Relaxed surfaces of PdGaAl (R-3m)

Miller indices refer to the conventional cell with roughly a = 4.2 Å, c = 20.4 Å. A slab's termination, or an adsorbate's site, needn't be the most stable one. Unless it was free, the lattice is the bulk crystal's, which may come from another functional.

A (0001) slab (4 Al, 4 Ga and 4 Pd atoms), relaxed in r2SCAN:
12
Lattice="4.1962 0 0 -2.0981 3.6341 0 0 0 26.0266" pbc="T T F"
Ga 0 0 7.376
Pd 2.098 1.211 7.943
Al 0 2.423 8.758
Al 2.098 1.211 10.45
Pd 0 2.423 11.279
Ga 0 0 12.165
Ga 0 2.423 13.861
Pd 0 0 14.747
Al 2.098 1.211 15.577
Al 0 0 17.269
Pd 2.098 1.211 18.084
Ga 0 2.423 18.65

A (10-11) slab (8 Al, 8 Ga and 8 Pd atoms), relaxed in r2SCAN:
24
Lattice="4.1962 0 0 -2.0981 6.8625 0 0 0 29.4691" pbc="T T F"
Pd 2.098 2.488 8.779
Ga 0 4.108 8.764
Al 0 6.803 9.03
Al 0 1.467 9.791
Pd 2.098 5.678 9.872
Ga 2.098 3.375 11.066
Ga 0 5.134 11.532
Pd 0 2.54 12.142
Al 0 0.013 12.312
Al 2.098 1.942 13.456
Pd 0 6.311 13.731
Ga 0 3.771 14.405
Ga 2.098 5.657 15.064
Pd 2.098 3.118 15.738
Al 2.098 0.623 16.013
Al 0 2.553 17.157
Pd 0 0.026 17.327
Ga 2.098 4.295 17.937
Ga 0 6.054 18.403
Pd 0 3.751 19.597
Al 0 1.099 19.678
Al 2.098 2.625 20.439
Pd 2.098 0.078 20.69
Ga 2.098 5.32 20.705

A (01-12) slab (10 Al, 10 Ga and 10 Pd atoms), relaxed in r2SCAN:
30
Lattice="4.1962 0 0 0 7.1761 0 0 0 29.6981" pbc="T T F"
Ga 0 2.312 7.463
Al 2.098 5.886 7.5
Pd 2.098 1.089 8.078
Pd 0 4.728 8.069
Ga 2.098 3.52 8.874
Al 0 7.103 8.87
Ga 2.098 1.1 10.615
Al 0 4.694 10.601
Pd 2.098 3.528 11.437
Pd 0 7.077 11.405
Ga 0 2.337 12.315
Al 2.098 5.903 12.298
Al 2.098 3.506 13.999
Ga 0 7.07 13.975
Pd 2.098 5.892 14.842
Pd 0 2.326 14.856
Ga 2.098 1.147 15.723
Al 0 4.712 15.699
Al 0 2.314 17.4
Ga 2.098 5.881 17.383
Pd 2.098 1.14 18.293
Pd 0 4.69 18.261
Al 2.098 3.524 19.097
Ga 0 7.118 19.083
Al 2.098 1.114 20.828
Ga 0 4.698 20.824
Pd 2.098 3.489 21.629
Pd 0 7.129 21.62
Al 0 2.332 22.199
Ga 2.098 5.906 22.235

A (02-21) slab (12 Al, 12 Ga and 12 Pd atoms), relaxed in r2SCAN with the first 16 atoms held:
36
Lattice="4.1962 0 0 -2.0981 13.5637 0 0 0 26.5026" pbc="T T F"
Pd 2.098 4.737 10.99
Al 2.098 7.254 11.216
Al 2.098 12.28 11.667
Pd 0 1.233 11.893
Ga 0 3.809 12.123
Ga 0 8.781 12.569
Pd 0 11.357 12.8
Al 2.098 0.31 13.026
Al 2.098 5.336 13.477
Pd 2.098 7.853 13.702
Ga 2.098 10.429 13.933
Ga 0 1.837 14.379
Pd 0 4.413 14.61
Al 0 6.929 14.836
Al 0 11.956 15.286
Pd 2.098 0.909 15.512
Pd 2.094 2.111 8.549
Al -0.002 13.116 8.48
Ga -0.003 3.652 8.766
Pd 2.097 12.006 9.17
Al -0.003 0.958 9.345
Ga 2.098 9.447 9.388
Al 0 5.84 10.102
Pd 0.001 8.294 10.138
Ga -0.001 10.905 10.214
Ga 2.1 2.231 11.006
Ga 2.096 3.415 15.497
Ga 2.099 8.305 16.289
Pd 2.097 10.916 16.365
Al 2.098 13.37 16.4
Ga 0 9.763 17.114
Al 0.003 4.688 17.157
Pd 0.001 7.204 17.332
Ga 0.003 1.994 17.737
Pd 2.102 3.535 17.953
Al 2.1 6.094 18.023
